Relaxed structures from a DFT study of an O vacancy in amorphous In2O3

They can include metastable forms and reference structures, such as a clean host or a free molecule. Learned potentials proposed many of the starting structures, and made any amorphous part.

A periodic cell (In72O107, charge +2), relaxed in HSE06:
179
Lattice="13.4489 0 0 0 13.4489 0 0 0 13.4489" pbc="T T T"
O 9.043 3.849 0.157
In 2.276 12.392 0.235
In 2.358 7.623 0.251
In 5.191 10.137 0.361
In 13.26 10.37 0.356
O 9.766 0.624 0.509
O 6.856 1.594 0.499
O 3.959 6.405 0.593
O 12.261 1.674 0.869
In 10.765 8.266 0.862
O 3.332 0.613 0.999
O 7.107 7.44 1.123
O 3.674 11.264 1.148
In 8.595 11.94 1.143
In 11.677 13.096 1.088
In 10.306 2.582 1.221
In 7.992 5.442 1.195
O 1.508 9.182 1.317
O 7.103 10.464 1.273
O 0.434 12.302 1.31
O 1.002 6.363 1.385
In 2.123 2.216 1.492
In 12.699 5.042 1.604
O 3.537 3.786 1.725
O 4.632 8.941 1.987
O 12.292 9.455 2.001
O 10.438 11.65 1.975
O 11.649 6.755 2.119
O 0.711 3.634 2.218
In 5.101 6.959 2.223
In 7.383 1.43 2.53
O 6.17 5.053 2.551
In 7.543 8.964 2.625
O 11.4 3.703 2.75
O 9.604 8.671 2.709
In 2.942 9.997 2.741
O 8.934 2.656 2.846
In 0.04 7.876 2.778
O 7.734 12.904 2.76
In 2.031 5.181 2.911
O 8.899 5.602 3.197
O 12.045 0.299 3.343
O 1.362 1.24 3.322
In 12.833 2.265 3.278
In 4.802 3.707 3.416
In 11.022 10.241 3.434
In 0.533 12.727 3.38
O 5.66 1.885 3.595
O 3.508 6.474 3.588
O 0.313 5.992 3.903
In 10.4 6.994 3.867
O 6.484 7.544 3.908
O 2.173 11.615 3.913
O 1.408 8.834 4.054
In 9.891 3.84 4.3
O 2.952 3.755 4.429
In 7.097 5.618 4.377
O 12.727 11.316 4.403
O 7.345 10.027 4.507
O 11.836 8.434 4.556
O 3.903 9.723 4.746
In 7.654 12.184 4.723
O 9.821 11.241 4.856
O 5.547 12.475 4.984
In 1.92 2.083 5.218
O 0.013 3.102 5.172
In 2.812 7.716 5.176
In 5.706 8.957 5.326
In 11.39 12.749 5.265
O 5.532 4.454 5.356
O 10.979 5.475 5.363
In 3.604 11.904 5.433
O 7.725 0.751 5.477
In 5.592 1.005 5.481
O 10.596 2.267 5.523
In 0.664 10.148 5.505
O 8.242 4.473 5.728
In 13.283 5.29 5.765
O 9.373 7.735 5.753
O 13.131 0.368 5.967
O 3.344 0.651 5.952
In 8.772 9.726 6.118
O 4.636 7.316 6.201
In 3.55 4.736 6.269
O 1.96 6.05 6.309
In 11.47 8.212 6.609
O 1.756 11.501 6.709
In 9.214 1.349 6.773
In 12.246 2.299 6.824
O 1.914 8.794 6.848
In 9.342 5.86 6.941
O 12.614 9.899 6.935
O 7.872 11.482 6.872
O 10.291 13.005 7.032
O 2.429 3.027 7.096
In 6.622 3.893 7.198
O 5.512 2.044 7.311
O 6.656 8.951 7.308
O 4.425 11.241 7.3
O 12.941 6.844 7.361
O 12.951 4.205 7.622
In 0.807 13.166 7.576
O 4.799 4.974 7.939
In 5.683 7.07 7.904
O 10.022 9.938 7.866
O 7.427 5.815 8.004
In 6.282 11.004 8.047
In 3.599 1.463 8.106
In 2.866 10.199 8.077
O 8.012 2.476 8.178
In 1.475 7.246 8.151
O 10.433 7.247 8.25
O 10.148 4.544 8.335
O 0.012 1.585 8.419
O 10.714 1.778 8.371
In 9.288 11.904 8.558
In 1.1 3.424 8.8
In 11.831 5.613 8.775
In 12.443 10.262 8.89
O 2.303 0.064 8.951
O 13.082 12.199 9.137
O 1.844 5.538 9.244
In 6.754 1.239 9.325
O 7.346 12.64 9.297
O 3.249 8.512 9.368
In 9.465 8.637 9.49
In 9.597 3.012 9.64
O 4.856 0.678 9.684
In 11.911 0.69 9.736
O 3.014 2.877 9.703
O 0.403 8.802 9.656
In 4.299 4.628 9.922
O 5.429 10.642 9.947
O 5.53 6.819 9.982
O 2.512 11.103 9.955
In 7.411 5.676 10.174
O 8.681 10.441 10.222
O 6.243 3.922 10.302
O 10.362 12.722 10.29
O 11.26 9.456 10.401
In 4.143 12.374 10.454
O 0.234 3.736 10.742
In 1.072 12.585 10.708
O 11.789 6.104 10.794
O 8.307 7.462 10.757
In 4.943 8.653 10.761
O 8.02 1.704 10.983
O 8.918 4.47 10.977
In 1.994 9.346 11.038
O 10.881 2.071 11.207
In 12.618 7.93 11.183
In 7.064 11.354 11.229
O 13.31 0.687 11.28
In 1.331 5.361 11.276
In 2.833 2.062 11.579
O 3.288 4.859 11.7
In 10.304 10.891 11.767
O 2.764 13.374 11.795
In 9.514 0.538 11.892
O 1.232 7.337 11.871
O 6.378 9.41 12.168
In 7.275 3.141 12.329
In 10.376 5.151 12.279
O 3.602 8.974 12.348
O 1.177 10.993 12.253
O 5.421 12.335 12.256
In 12.879 2.473 12.361
O 4.669 2.49 12.478
O 8.567 12.147 12.476
In 7.996 8.151 12.748
O 11.809 11.718 12.907
O 1.47 2.573 13.003
O 12.363 8.626 13.01
O 6.513 4.865 13.136
O 9.514 9.483 13.122
O 11.97 4.272 13.248
In 5.122 0.653 13.408
In 4.47 4.499 13.389
O 9.497 6.652 13.434

A periodic cell (In72O107, charge +2), relaxed in r2SCAN:
179
Lattice="13.4489 0 0 0 13.4489 0 0 0 13.4489" pbc="T T T"
O 9.415 6.782 0.098
O 8.928 3.881 0.237
O 6.695 1.608 0.333
In 4.985 10.229 0.303
O 9.913 0.778 0.375
In 2.371 7.723 0.36
In 2.169 12.468 0.355
O 3.855 6.333 0.605
In 13.19 10.48 0.584
O 12.446 1.809 0.744
O 3.166 0.759 0.933
In 10.419 2.724 1.081
O 6.944 7.479 1.097
In 10.614 8.428 1.076
In 8.575 11.723 1.145
In 11.78 13.255 1.066
In 7.824 5.469 1.186
In 2.011 2.391 1.347
O 6.868 10.516 1.337
O 3.593 11.398 1.297
O 0.931 6.485 1.434
O 1.335 9.28 1.38
O 0.377 12.365 1.511
In 12.603 5.216 1.642
O 3.506 3.818 1.732
O 4.152 8.826 1.685
O 0.651 3.8 2.127
O 10.443 11.858 2.056
In 4.974 6.981 2.215
In 7.308 1.407 2.286
O 11.567 6.905 2.288
O 12.127 9.575 2.298
O 6.138 5.115 2.571
O 11.346 3.784 2.716
In 7.374 8.979 2.653
In 0.04 7.985 2.754
O 9.412 8.713 2.767
In 2.805 10.091 2.794
O 8.008 12.982 2.773
O 9.166 2.193 2.874
In 1.969 5.226 2.956
O 8.859 5.434 3.092
O 11.937 0.532 3.169
O 1.339 1.356 3.204
In 12.885 2.416 3.195
In 4.787 3.761 3.417
O 5.754 1.958 3.529
O 3.44 6.478 3.646
In 0.433 12.898 3.713
In 9.901 0.356 3.818
O 6.213 7.633 3.833
In 11.031 10.643 3.773
O 0.23 6.098 3.93
In 10.164 7.014 3.915
O 2.149 11.696 4.105
O 1.286 8.88 4.159
In 9.837 3.804 4.258
O 2.935 3.802 4.445
In 7.132 5.764 4.429
O 3.86 9.666 4.592
O 7.375 9.949 4.567
O 12.82 11.352 4.593
O 9.807 12.007 4.855
O 5.652 12.499 4.905
In 7.683 12.007 4.986
O 13.421 3.204 5.081
O 10.664 8.906 5.119
In 1.957 2.052 5.199
In 2.744 7.731 5.196
O 7.911 0.72 5.334
O 5.544 4.557 5.332
O 10.949 5.485 5.328
In 5.721 1.038 5.402
O 10.55 2.016 5.391
O 8.565 7.054 5.361
In 5.595 8.97 5.439
In 3.768 11.866 5.495
In 0.896 10.359 5.641
O 8.294 4.271 5.698
O 0.431 0.56 5.765
In 13.174 5.333 5.781
O 3.562 0.696 5.994
In 8.688 9.075 6.103
In 3.569 4.905 6.251
O 4.53 7.232 6.319
O 1.824 6.07 6.384
In 12.351 2.142 6.622
In 9.095 1.43 6.886
In 9.387 5.755 6.939
In 11.606 8.558 6.92
O 2.09 8.835 6.888
O 4.837 10.638 6.941
O 2.166 11.514 6.932
O 8.124 11.037 6.971
O 2.498 3.076 7.058
In 6.641 3.983 7.133
O 6.901 8.578 7.11
O 13.083 9.897 7.232
O 5.738 2.056 7.255
O 12.881 4.087 7.51
O 12.739 6.895 7.484
In 1.149 13.201 7.568
O 9.798 7.755 7.722
O 4.781 4.896 7.994
O 7.454 5.778 8.039
In 3.769 1.654 8.076
In 5.662 7.081 8.053
O 10.847 1.605 8.191
O 8.188 2.845 8.189
In 1.331 7.393 8.178
In 3.317 9.91 8.214
O 10.545 10.266 8.152
In 6.515 10.435 8.221
O 8.27 0.136 8.346
O 0.132 1.538 8.31
O 10.328 4.811 8.56
In 9.291 11.856 8.628
In 1.092 3.472 8.659
O 2.57 0.157 9.06
In 12.247 5.421 9.076
O 5.233 9.014 9.114
In 12.384 10.483 9.11
O 13.284 12.345 9.175
In 6.9 1.479 9.274
O 1.056 5.669 9.282
In 9.806 3.043 9.576
O 2.825 8.189 9.57
In 9.435 8.66 9.553
O 6.047 11.892 9.648
In 12.149 0.708 9.711
O 2.874 3.034 9.706
O 4.976 1.087 9.774
O 0.203 9.023 9.927
O 8.264 10.389 9.874
In 4.499 4.439 10.04
O 2.8 11.045 9.987
In 7.532 5.568 10.149
O 5.575 6.438 10.157
O 6.415 3.679 10.283
In 4.248 12.633 10.291
O 10.558 12.585 10.333
O 13.327 3.897 10.588
O 11.068 9.432 10.642
In 1.268 12.535 10.735
O 8.372 7.399 10.842
O 11.537 6.338 10.851
In 4.732 8.154 10.926
O 8.171 1.656 10.979
O 8.983 4.368 11.038
O 11.056 1.998 11.059
In 1.915 9.396 11.096
O 0.338 0.95 11.207
In 2.492 1.977 11.45
In 1.325 5.309 11.368
In 12.566 7.999 11.422
In 6.974 11.25 11.396
O 3.361 5.222 11.564
In 9.632 0.476 11.803
O 2.913 13.382 11.851
O 1.09 7.309 12.046
In 10.403 10.878 11.974
O 6.233 9.361 12.113
O 4.35 2.56 12.346
In 12.842 2.662 12.28
In 7.372 3.131 12.29
In 10.276 5.373 12.293
O 1.168 11.085 12.335
O 3.515 8.979 12.392
O 8.604 12.112 12.439
O 5.343 12.215 12.411
O 1.438 3.166 12.826
In 7.897 8.175 12.777
O 11.897 11.853 12.952
O 6.437 4.834 13.056
In 4.902 0.712 13.207
O 12.145 8.862 13.183
O 11.784 4.358 13.317
In 4.363 4.482 13.316
O 9.288 9.684 13.345

A periodic cell (In72O107, charge +2), relaxed in HSE06:
179
Lattice="13.4489 0 0 0 13.4489 0 0 0 13.4489" pbc="T T T"
O 9.447 6.751 0.045
O 8.947 3.868 0.224
In 2.377 7.721 0.342
In 5.01 10.226 0.318
In 2.194 12.481 0.323
O 9.926 0.742 0.356
O 6.765 1.585 0.482
O 3.893 6.36 0.546
In 13.213 10.461 0.581
O 12.396 1.8 0.76
O 3.268 0.697 0.983
In 11.794 13.238 1.048
In 10.412 2.693 1.076
O 6.984 7.478 1.077
In 10.637 8.405 1.063
In 7.867 5.479 1.176
In 8.582 11.771 1.159
O 6.9 10.53 1.343
O 3.578 11.362 1.262
In 2.097 2.324 1.425
O 0.948 6.472 1.434
O 1.349 9.261 1.375
O 0.401 12.368 1.49
In 12.618 5.192 1.617
O 3.538 3.816 1.746
O 4.173 8.823 1.669
O 0.681 3.782 2.112
O 10.434 11.899 2.097
In 4.988 6.985 2.191
O 11.59 6.883 2.285
O 12.132 9.57 2.306
In 7.321 1.413 2.432
O 6.146 5.13 2.563
In 7.399 8.98 2.635
O 11.353 3.772 2.703
In 0.05 7.971 2.736
O 9.417 8.653 2.737
In 2.812 10.087 2.774
O 8.01 12.974 2.821
O 9.207 2.166 2.904
In 1.958 5.218 2.963
O 8.863 5.42 3.092
O 11.982 0.524 3.171
O 1.359 1.352 3.229
In 12.9 2.415 3.167
In 4.799 3.796 3.443
O 5.754 1.998 3.61
O 3.441 6.473 3.604
In 0.455 12.889 3.7
In 9.964 0.333 3.818
O 6.227 7.647 3.802
In 11.057 10.656 3.777
O 0.246 6.091 3.937
In 10.169 7.003 3.898
O 1.292 8.87 4.141
O 2.163 11.691 4.081
In 9.857 3.8 4.265
In 7.14 5.783 4.41
O 2.941 3.793 4.456
O 7.382 9.965 4.548
O 3.873 9.67 4.559
O 12.841 11.356 4.589
O 9.814 12.011 4.863
O 5.645 12.508 4.93
In 7.684 12.025 4.969
O 13.399 3.193 5.072
O 10.64 8.929 5.113
In 1.945 2.053 5.224
In 2.77 7.735 5.16
O 5.544 4.607 5.337
O 10.943 5.492 5.315
O 8.568 7.071 5.344
O 7.875 0.723 5.374
O 10.537 2.012 5.405
In 5.6 8.984 5.41
In 5.702 1.036 5.452
In 3.756 11.867 5.48
In 0.893 10.339 5.629
O 8.294 4.299 5.696
O 0.437 0.568 5.776
In 13.172 5.313 5.762
O 3.564 0.71 6.004
In 8.671 9.098 6.081
In 3.549 4.879 6.256
O 4.541 7.283 6.293
O 1.848 6.079 6.355
In 12.345 2.139 6.62
O 2.092 8.842 6.846
In 9.068 1.429 6.901
In 9.361 5.795 6.918
In 11.584 8.576 6.902
O 4.804 10.646 6.934
O 2.139 11.522 6.898
O 8.099 11.056 6.968
O 2.468 3.076 7.076
In 6.641 4.013 7.125
O 6.896 8.606 7.088
O 13.07 9.878 7.223
O 5.718 2.11 7.267
O 12.751 6.921 7.424
O 12.905 4.088 7.515
In 1.105 13.185 7.574
O 9.79 7.791 7.717
O 4.765 4.958 7.971
In 5.654 7.107 8.027
In 3.75 1.641 8.068
O 7.435 5.797 8.052
In 1.362 7.38 8.107
O 10.823 1.62 8.162
O 8.185 2.863 8.206
In 3.281 9.934 8.192
O 10.535 10.306 8.176
In 6.48 10.456 8.2
O 0.079 1.524 8.322
O 8.249 0.167 8.394
O 10.353 4.87 8.505
In 9.247 11.87 8.632
In 1.067 3.402 8.715
O 2.53 0.165 9.033
In 12.258 5.495 8.992
O 5.218 9.004 9.075
In 12.378 10.478 9.098
O 13.251 12.334 9.145
O 1.022 5.684 9.239
In 6.878 1.539 9.309
In 9.843 3.125 9.513
O 2.776 8.228 9.525
In 9.398 8.698 9.54
In 12.043 0.68 9.703
O 4.954 1.071 9.749
O 2.925 3.018 9.679
O 5.963 11.836 9.676
O 8.22 10.41 9.855
In 4.489 4.508 9.994
O 0.162 9.077 9.993
O 2.771 11.073 9.962
In 7.498 5.585 10.167
O 5.521 6.466 10.17
O 6.381 3.722 10.273
In 4.197 12.651 10.299
O 10.48 12.598 10.357
O 0.044 3.831 10.663
O 11.016 9.419 10.664
In 1.207 12.604 10.736
O 11.631 6.275 10.85
O 8.319 7.434 10.81
In 4.768 8.235 10.911
O 10.944 2.054 11.009
O 8.975 4.385 10.999
O 7.962 1.57 11.115
In 1.911 9.442 11.076
O 0.01 0.774 11.255
In 1.31 5.4 11.295
In 12.538 8.005 11.425
In 6.954 11.274 11.397
In 2.792 2.091 11.509
O 3.283 4.96 11.604
O 2.856 0 11.816
In 9.569 0.518 11.796
O 1.108 7.327 12.033
In 10.37 10.9 11.965
O 6.246 9.381 12.126
In 12.91 2.57 12.292
In 7.31 3.108 12.345
In 10.307 5.305 12.277
O 1.181 11.123 12.328
O 3.509 8.983 12.356
O 5.337 12.226 12.439
O 4.595 2.53 12.454
O 8.581 12.102 12.456
In 7.931 8.176 12.766
O 1.499 2.818 12.917
O 11.866 11.769 13.012
O 6.465 4.844 13.074
O 12.217 8.783 13.228
In 5.024 0.659 13.347
O 11.831 4.332 13.294
O 9.321 9.657 13.335
In 4.412 4.489 13.361

A periodic cell (In72O107, charge +2), relaxed in r2SCAN:
179
Lattice="13.4489 0 0 0 13.4489 0 0 0 13.4489" pbc="T T T"
O 9.424 6.738 0.025
In 5.145 10.473 0.065
O 9.046 3.932 0.237
In 2.272 7.58 0.225
In 2.274 12.538 0.3
O 6.728 1.744 0.431
In 13.299 10.458 0.436
O 9.624 0.541 0.504
O 4.01 6.627 0.753
In 10.697 8.325 0.895
O 12.085 1.667 1.009
O 6.972 7.574 1.121
O 3.548 11.102 1.114
In 8.484 11.989 1.067
O 3.505 0.561 1.161
In 7.904 5.537 1.235
O 6.932 10.511 1.175
In 10.133 2.525 1.307
O 1.42 9.121 1.346
In 11.56 13.09 1.287
O 0.979 6.315 1.419
O 0.554 12.254 1.498
In 2.242 2.174 1.619
In 12.646 4.996 1.557
O 3.484 3.881 1.755
O 12.279 9.454 1.986
O 10.31 11.561 1.961
O 11.68 6.754 2.096
O 0.659 3.628 2.236
In 7.19 1.457 2.493
In 5.066 7.114 2.459
O 6.155 5.149 2.579
In 7.547 9.072 2.584
O 9.591 8.664 2.741
In 2.772 10.024 2.726
O 7.644 12.938 2.711
O 11.323 3.7 2.76
O 8.797 2.627 2.906
In 1.988 5.113 2.931
In 0.028 7.898 2.864
In 12.795 2.252 3.24
O 8.916 5.585 3.175
O 1.381 1.254 3.333
O 4.502 9.035 3.292
O 12.02 0.258 3.415
In 4.735 3.884 3.499
In 11.04 10.222 3.461
O 5.565 2.023 3.632
In 0.621 12.755 3.591
O 3.584 6.204 3.718
In 10.418 6.942 3.869
O 6.631 7.581 3.935
O 0.593 6.189 4.134
O 1.538 8.85 4.104
O 2.276 11.523 4.135
In 9.841 3.773 4.363
In 7.153 5.663 4.411
O 7.288 10.146 4.388
O 12.801 11.259 4.429
O 2.886 3.655 4.533
O 11.907 8.402 4.483
In 7.608 12.259 4.725
O 9.856 11.24 4.863
O 5.509 12.652 4.925
O 13.341 3.084 5.169
In 2.614 7.392 5.218
In 5.604 9.029 5.21
In 1.78 1.985 5.342
O 11.017 5.398 5.34
In 11.448 12.706 5.271
O 7.746 0.824 5.449
O 5.538 4.55 5.421
In 5.644 1.165 5.534
O 10.485 2.173 5.599
In 0.855 10.208 5.621
In 3.666 12.108 5.617
O 0.265 0.241 5.723
O 9.524 7.727 5.728
O 8.29 4.574 5.774
In 13.222 5.251 5.795
In 8.731 9.682 5.992
O 3.391 0.715 6.154
O 4.531 7.477 6.176
In 3.539 4.616 6.381
O 1.931 5.907 6.593
In 11.495 8.333 6.577
O 4.662 10.485 6.602
O 1.975 8.738 6.825
O 7.857 11.459 6.797
In 12.114 2.349 6.863
O 12.729 9.965 6.932
O 2.059 11.45 6.934
In 9.103 1.27 6.992
In 9.416 5.908 7.024
O 7.018 8.723 6.957
O 10.641 13.06 7.091
O 2.329 3.008 7.184
In 6.642 4.073 7.238
O 12.882 6.891 7.228
O 5.527 2.21 7.354
O 12.86 4.163 7.626
In 0.993 13.141 7.608
O 10.159 9.993 7.768
In 5.65 7.194 7.918
O 4.763 5.056 8.039
In 6.4 10.54 7.997
O 7.443 5.959 8.065
In 3.225 9.87 8.115
In 3.657 1.656 8.239
O 8.068 2.86 8.198
In 1.301 7.314 8.229
O 0.017 1.519 8.296
O 10.482 7.341 8.307
In 9.312 11.949 8.4
O 10.737 1.827 8.47
O 10.238 4.674 8.492
O 8.155 0.194 8.596
In 0.983 3.442 8.842
In 11.967 5.73 8.848
In 12.21 10.381 8.846
O 5.154 9.055 8.923
O 2.433 0.129 9.09
O 13.173 12.202 9.109
In 6.791 1.571 9.339
O 0.756 5.65 9.389
In 9.294 8.711 9.353
O 2.794 8.148 9.539
O 5.775 11.818 9.51
O 8.128 10.463 9.561
In 11.935 0.59 9.686
O 2.943 3.099 9.744
In 9.643 3.074 9.706
O 0.145 8.949 9.699
O 4.905 1.081 9.915
O 2.727 10.991 9.929
In 4.4 4.616 10.134
In 7.448 5.684 10.193
O 5.483 6.533 10.174
O 10.461 12.532 10.318
In 4.101 12.638 10.33
O 6.321 3.808 10.361
O 10.97 9.551 10.391
In 1.125 12.513 10.723
O 8.262 7.541 10.764
In 4.724 8.314 10.828
O 0.567 3.443 11.028
O 11.786 6.11 10.957
In 1.843 9.361 11.035
O 8.101 1.752 11.056
O 8.917 4.502 11.077
In 7.002 11.346 11.118
O 13.402 0.689 11.179
In 12.404 8.046 11.178
O 10.939 1.998 11.272
In 1.056 5.429 11.423
In 2.415 2.168 11.575
In 9.54 0.456 11.823
O 3.147 5.242 11.766
O 2.789 13.441 11.85
O 0.96 7.441 12.002
O 6.242 9.475 11.957
In 10.495 10.852 11.993
O 1.184 11.026 12.277
O 8.561 12.047 12.325
O 5.382 12.326 12.32
In 7.374 3.234 12.363
In 10.374 5.214 12.369
O 3.505 8.957 12.382
In 12.773 2.299 12.479
O 4.255 2.702 12.509
In 7.873 8.22 12.729
O 12.038 9.061 12.865
O 11.91 11.925 13.023
O 6.471 4.954 13.124
In 4.996 0.849 13.194
O 12.062 4.284 13.159
O 9.342 9.583 13.232
O 1.273 2.025 13.283
In 4.402 4.676 13.43

A periodic cell (In72O107, charge +2), relaxed in HSE06:
179
Lattice="13.4489 0 0 0 13.4489 0 0 0 13.4489" pbc="T T T"
O 9.422 6.726 0.023
In 5.241 10.549 0.126
O 9.037 3.927 0.236
In 2.258 7.574 0.221
In 2.295 12.479 0.283
In 13.307 10.44 0.443
O 9.642 0.545 0.492
O 6.733 1.747 0.464
O 3.984 6.608 0.769
In 10.714 8.305 0.888
O 12.089 1.66 0.989
O 3.461 0.548 1.132
O 6.982 7.585 1.115
O 3.575 11.061 1.102
In 8.523 12.034 1.098
In 7.898 5.543 1.232
O 7.005 10.532 1.217
In 10.152 2.537 1.295
O 1.437 9.12 1.345
In 11.584 13.095 1.278
O 0.971 6.324 1.445
O 0.583 12.234 1.501
In 2.215 2.17 1.603
In 12.646 4.994 1.551
O 3.477 3.86 1.766
O 12.291 9.439 1.996
O 10.335 11.595 1.991
O 11.676 6.742 2.101
O 0.651 3.636 2.244
In 7.213 1.477 2.516
In 5.044 7.11 2.465
O 6.138 5.159 2.587
In 7.566 9.053 2.598
O 9.603 8.657 2.722
In 2.768 10.012 2.73
O 7.65 12.959 2.728
O 11.331 3.69 2.759
O 8.831 2.621 2.903
In 1.976 5.11 2.941
In 0.025 7.879 2.877
O 8.902 5.596 3.17
O 1.371 1.262 3.318
In 12.8 2.259 3.256
O 4.485 9.023 3.307
O 12.034 0.265 3.427
In 4.726 3.883 3.506
In 11.051 10.203 3.452
O 5.597 2.049 3.647
In 0.634 12.758 3.598
O 3.561 6.206 3.718
In 10.414 6.944 3.864
O 6.618 7.585 3.925
O 0.571 6.165 4.138
O 1.526 8.842 4.109
O 2.285 11.516 4.123
In 9.841 3.791 4.354
In 7.139 5.671 4.399
O 7.285 10.139 4.392
O 12.805 11.272 4.449
O 2.891 3.644 4.546
O 11.9 8.393 4.482
In 7.558 12.248 4.729
O 9.866 11.19 4.857
O 5.48 12.654 4.914
O 13.327 3.074 5.184
In 2.628 7.401 5.219
In 5.606 9.037 5.214
In 11.405 12.68 5.232
In 1.776 1.975 5.343
O 11.006 5.411 5.328
O 5.527 4.575 5.417
O 7.724 0.796 5.462
In 5.63 1.16 5.528
O 10.454 2.229 5.63
In 0.845 10.199 5.627
In 3.648 12.108 5.62
O 0.362 0.246 5.712
O 9.528 7.744 5.728
O 8.279 4.608 5.765
In 13.206 5.245 5.792
In 8.728 9.687 6.007
O 3.414 0.717 6.149
O 4.534 7.506 6.18
In 3.532 4.604 6.385
O 1.948 5.915 6.578
In 11.495 8.319 6.571
O 4.66 10.502 6.617
O 1.973 8.737 6.814
O 7.843 11.447 6.803
In 12.084 2.374 6.88
O 2.046 11.444 6.924
In 9.087 1.272 6.98
In 9.404 5.922 7.021
O 7.009 8.733 6.957
O 12.735 9.923 6.95
O 10.605 13.073 7.034
O 2.324 3.001 7.187
In 6.637 4.081 7.219
O 12.875 6.88 7.23
O 5.518 2.235 7.322
O 12.862 4.167 7.629
In 0.985 13.137 7.613
O 10.164 10.024 7.798
In 5.647 7.2 7.913
O 4.759 5.061 8.029
In 6.395 10.535 8.015
O 7.431 5.958 8.064
In 3.219 9.865 8.106
In 3.66 1.655 8.219
O 8.054 2.866 8.195
In 1.309 7.3 8.202
O 13.437 1.513 8.287
O 10.462 7.357 8.293
In 9.305 11.959 8.39
O 10.72 1.818 8.476
O 10.243 4.681 8.467
O 8.152 0.199 8.584
In 0.977 3.421 8.834
In 11.96 5.738 8.844
O 5.151 9.045 8.926
In 12.222 10.368 8.855
O 2.425 0.138 9.075
O 13.165 12.199 9.11
In 6.804 1.577 9.338
O 0.756 5.653 9.368
In 9.319 8.73 9.38
O 2.776 8.16 9.497
O 8.132 10.47 9.572
O 5.759 11.776 9.556
In 11.924 0.6 9.696
O 2.954 3.093 9.741
In 9.641 3.092 9.685
O 0.139 8.957 9.736
O 4.92 1.055 9.849
O 2.723 10.999 9.914
In 4.422 4.612 10.112
In 7.447 5.697 10.184
O 5.485 6.545 10.168
In 4.089 12.645 10.318
O 10.446 12.556 10.327
O 6.328 3.826 10.375
O 10.988 9.562 10.414
In 1.114 12.522 10.724
O 8.246 7.557 10.762
In 4.733 8.323 10.828
O 11.717 6.138 10.925
O 0.568 3.454 10.993
In 1.85 9.363 11.012
O 8.08 1.752 11.069
O 8.915 4.508 11.06
In 7.011 11.344 11.133
O 13.371 0.674 11.194
In 12.424 8.025 11.197
O 10.927 2.009 11.263
In 1.138 5.412 11.371
In 2.453 2.177 11.575
In 9.531 0.471 11.82
O 3.192 5.192 11.752
O 2.774 13.435 11.835
O 0.966 7.377 11.998
O 6.235 9.495 12.003
In 10.489 10.869 11.989
O 3.459 8.892 12.331
O 1.188 11.029 12.272
O 8.565 12.049 12.342
In 7.374 3.234 12.373
In 10.36 5.214 12.36
O 5.408 12.358 12.359
In 12.776 2.32 12.459
O 4.278 2.676 12.526
In 7.89 8.223 12.731
O 12.088 9.005 12.895
O 11.907 11.882 13.051
In 5.009 0.853 13.248
O 12.021 4.276 13.174
O 6.461 4.924 13.159
O 9.383 9.553 13.198
O 1.283 2.142 13.25
In 4.401 4.66 13.447
